Relaxed structures: Fm-3m NaF(100) on Pnma YCuS2(100)

7 cells of NaF(100) on 3 of YCuS2(100), with [01-3] along [011]; the film is strained by +3.4% and −1.8% in the plane and −0.1% along its normal. The learned potential PET-MAD placed the film on the substrate, for up to three pairs of terminations. DFT then relaxed up to 6 Å on each side of the interface, with the rest of the substrate held and the rest of the film rigid, and the same atoms of each slab alone.

The interface (18 Cu, 56 F, 56 Na, 36 S and 18 Y atoms), relaxed in r2SCAN+rVV10:
184
Lattice="3.9301 6.2292 0 -7.8602 6.2292 0 0 0 50.4" pbc="T T F"
S -4.909 4.713 6.515
S -0.979 4.713 6.515
S 2.951 4.713 6.515
Y -6.875 6.043 7.571
Y -2.944 6.043 7.571
Y 0.985 6.043 7.571
Cu -0.97 3.857 8.619
Cu -4.9 10.087 8.619
Cu -0.97 10.087 8.619
S -0.983 1.51 8.722
S -4.913 7.739 8.722
S -0.983 7.739 8.722
Cu 0.983 2.311 9.846
S -2.945 4.642 9.832
S 0.985 4.642 9.832
Cu -2.947 8.54 9.846
Cu 0.983 8.54 9.846
S -2.945 10.871 9.832
Y -4.912 6.207 11.055
Y -0.982 6.207 11.055
Y 2.949 6.208 11.055
S -6.878 7.721 11.988
S -2.948 7.721 11.988
S 0.982 7.721 11.988
S -4.913 4.606 13.219
S -0.983 4.606 13.219
S -4.913 10.835 13.219
Y -2.948 3.086 14.159
Y 0.983 3.086 14.159
Y -2.948 9.316 14.159
Cu -4.913 5.463 15.335
Cu -0.983 5.463 15.335
Cu 2.948 5.463 15.335
S -0.983 1.57 15.439
S -4.913 7.799 15.439
S -0.983 7.799 15.439
S -2.948 4.659 16.467
S 0.983 4.659 16.467
S -2.948 10.888 16.467
Cu -6.878 6.995 16.571
Cu -2.948 6.995 16.571
Cu 0.983 6.995 16.571
Y -0.983 3.143 17.746
Y -4.913 9.372 17.746
Y -0.983 9.372 17.746
S 0.982 1.623 18.687
S -2.948 7.852 18.687
S 0.983 7.852 18.687
S -4.913 4.738 19.917
S -0.983 4.738 19.917
S 2.948 4.738 19.917
Y -6.885 6.266 20.845
Y -2.95 6.256 20.842
Y 0.984 6.261 20.856
Cu -4.893 3.921 22.049
Cu -0.972 3.902 22.048
S -4.937 7.817 22.041
S -0.989 1.56 22.114
S -0.985 7.811 22.061
Cu -4.933 10.162 22.055
Cu -2.971 8.63 23.038
Cu -2.96 2.353 23.159
Cu 0.975 2.386 23.157
S -2.942 4.719 23.19
S 0.978 4.739 23.228
S -2.947 10.974 23.181
Y -4.921 6.318 24.411
Y -1.023 6.313 24.43
Y 2.986 6.268 24.507
S -2.999 7.928 25.211
S 0.984 1.655 25.331
S 0.98 7.836 25.334
F -4.763 5.071 26.177
F 3.196 5.251 26.441
F -1.19 5.515 26.44
Na -1.009 9.183 26.538
Na -1.069 3.351 26.727
Na -4.916 9.307 27.117
Na -6.324 5.236 27.74
Na 1.297 5.989 27.682
Na -3.149 6.946 27.771
F 0.896 3.82 27.928
F -2.69 9.276 27.965
F -1.609 1.677 28.081
Na 0.516 1.69 28.112
F -5.302 7.209 28.079
F -5.981 5.127 30.122
F -3.068 6.805 30.083
Na -2.015 2.02 30.177
Na 0.783 3.785 30.179
F 1.333 5.991 30.169
Na -2.588 9.116 30.159
F 0.296 1.49 30.297
F -1.479 4.249 30.271
Na -3.711 4.597 30.269
Na -0.863 6.427 30.306
Na -5.303 7.361 30.265
F -0.349 8.646 30.25
F -4.817 9.587 30.302
Na -4.318 11.766 30.35
Na 0.242 1.557 32.531
F -2.017 1.978 32.512
F 0.791 3.777 32.52
Na -1.453 4.198 32.521
F -3.715 4.666 32.515
Na -5.957 5.097 32.499
Na 1.347 5.994 32.515
F -0.895 6.436 32.54
Na -3.123 6.88 32.505
F -5.357 7.308 32.526
Na -0.331 8.66 32.519
F -2.577 9.1 32.496
Na -4.829 9.546 32.536
F -4.263 11.781 32.556
F 0.23 1.541 34.805
Na -2.015 1.986 34.805
Na 0.792 3.766 34.805
F -1.454 4.211 34.805
Na -3.7 4.656 34.805
F -5.946 5.101 34.805
F 1.353 5.99 34.805
Na -0.893 6.435 34.805
F -3.138 6.88 34.805
Na -5.384 7.325 34.805
F -0.331 8.66 34.805
Na -2.577 9.105 34.805
F -4.823 9.55 34.805
Na -4.261 11.775 34.805
Na 0.23 1.541 37.076
F -2.015 1.986 37.076
F 0.792 3.766 37.076
Na -1.454 4.211 37.076
F -3.7 4.656 37.076
Na -5.946 5.101 37.076
Na 1.353 5.99 37.076
F -0.893 6.435 37.076
Na -3.138 6.88 37.076
F -5.384 7.325 37.076
Na -0.331 8.66 37.076
F -2.577 9.105 37.076
Na -4.823 9.55 37.076
F -4.261 11.775 37.076
F 0.23 1.541 39.347
Na -2.015 1.986 39.347
Na 0.792 3.766 39.347
F -1.454 4.211 39.347
Na -3.7 4.656 39.347
F -5.946 5.101 39.347
F 1.353 5.99 39.347
Na -0.893 6.435 39.347
F -3.138 6.88 39.347
Na -5.384 7.325 39.347
F -0.331 8.66 39.347
Na -2.577 9.105 39.347
F -4.823 9.55 39.347
Na -4.261 11.775 39.347
Na 0.236 1.544 41.635
F -2.01 1.99 41.629
F 0.797 3.769 41.629
Na -1.449 4.214 41.635
F -3.694 4.659 41.629
Na -5.94 5.104 41.635
Na 1.359 5.994 41.635
F -0.887 6.439 41.629
Na -3.133 6.884 41.635
F -5.379 7.329 41.629
Na -0.326 8.664 41.635
F -2.571 9.109 41.629
Na -4.817 9.553 41.635
F -4.256 11.778 41.629
F 0.231 1.541 43.937
Na -2.015 1.985 43.903
Na 0.792 3.765 43.903
F -1.453 4.211 43.937
Na -3.7 4.655 43.903
F -5.945 5.101 43.937
F 1.354 5.991 43.937
Na -0.892 6.435 43.903
F -3.138 6.88 43.937
Na -5.384 7.324 43.903
F -0.33 8.66 43.937
Na -2.577 9.104 43.903
F -4.822 9.55 43.937
Na -4.261 11.774 43.903

The strained slab of Fm-3m NaF(100) alone (56 F and 56 Na atoms), relaxed in r2SCAN+rVV10:
112
Lattice="3.9301 6.2292 0 -7.8602 6.2292 0 0 0 30.24" pbc="T T F"
Na 0.215 1.544 7.15
F -2.033 1.99 7.132
F 0.774 3.77 7.132
Na -1.471 4.215 7.149
F -3.718 4.66 7.133
Na -5.964 5.104 7.148
Na 1.335 5.994 7.149
F -0.91 6.439 7.133
F -5.402 7.329 7.132
Na -0.349 8.664 7.149
F -2.595 9.109 7.132
Na -4.84 9.553 7.148
F -4.279 11.778 7.132
Na -3.156 6.884 7.15
F 0.213 1.545 9.425
Na -2.033 1.989 9.421
Na 0.775 3.77 9.42
F -1.472 4.215 9.425
Na -3.718 4.659 9.422
F -5.963 5.105 9.426
F 1.336 5.995 9.425
Na -0.91 6.439 9.423
F -3.156 6.884 9.426
Na -5.402 7.329 9.424
F -0.349 8.664 9.426
Na -2.595 9.108 9.423
F -4.841 9.554 9.425
Na -4.279 11.779 9.422
Na 0.213 1.546 11.709
F -2.033 1.991 11.708
F 0.774 3.771 11.708
Na -1.472 4.216 11.709
F -3.717 4.661 11.709
Na -5.963 5.106 11.709
Na 1.336 5.996 11.709
F -0.91 6.441 11.709
Na -3.156 6.884 11.71
F -5.402 7.331 11.709
Na -0.349 8.665 11.709
F -2.595 9.11 11.709
Na -4.842 9.557 11.709
F -4.279 11.78 11.708
F 0.213 1.548 13.991
Na -2.033 1.992 13.991
Na 0.775 3.772 13.991
F -1.471 4.217 13.991
Na -3.717 4.662 13.991
F -5.963 5.107 13.991
F 1.336 5.997 13.991
Na -0.91 6.442 13.991
F -3.155 6.887 13.991
Na -5.401 7.332 13.991
F -0.348 8.667 13.991
Na -2.594 9.112 13.991
F -4.84 9.556 13.991
Na -4.278 11.781 13.991
Na 0.213 1.548 16.262
F -2.033 1.992 16.262
F 0.775 3.772 16.262
Na -1.471 4.217 16.262
F -3.717 4.662 16.262
Na -5.963 5.107 16.262
Na 1.336 5.997 16.262
F -0.91 6.442 16.262
Na -3.155 6.887 16.262
F -5.401 7.332 16.262
Na -0.348 8.667 16.262
F -2.594 9.112 16.262
Na -4.84 9.556 16.262
F -4.278 11.781 16.262
F 0.213 1.548 18.534
Na -2.033 1.992 18.534
Na 0.775 3.772 18.534
F -1.471 4.217 18.534
Na -3.717 4.662 18.534
F -5.963 5.107 18.534
F 1.336 5.997 18.534
Na -0.91 6.442 18.534
F -3.155 6.887 18.534
Na -5.401 7.332 18.534
F -0.348 8.667 18.534
Na -2.594 9.112 18.534
F -4.84 9.556 18.534
Na -4.278 11.781 18.534
Na 0.219 1.551 20.821
F -2.027 1.996 20.816
F 0.78 3.776 20.816
Na -1.466 4.221 20.821
F -3.711 4.666 20.816
Na -5.957 5.111 20.821
Na 1.341 6 20.821
F -0.904 6.446 20.816
Na -3.15 6.89 20.821
F -5.396 7.335 20.816
Na -0.343 8.67 20.821
F -2.589 9.115 20.816
Na -4.834 9.56 20.821
F -4.273 11.785 20.816
F 0.214 1.548 23.123
Na -2.032 1.992 23.089
Na 0.775 3.772 23.089
F -1.47 4.217 23.123
Na -3.717 4.661 23.089
F -5.962 5.107 23.123
F 1.337 5.997 23.123
Na -0.909 6.441 23.089
F -3.155 6.887 23.123
Na -5.401 7.331 23.089
F -0.348 8.667 23.123
Na -2.594 9.111 23.089
F -4.839 9.557 23.123
Na -4.278 11.78 23.089
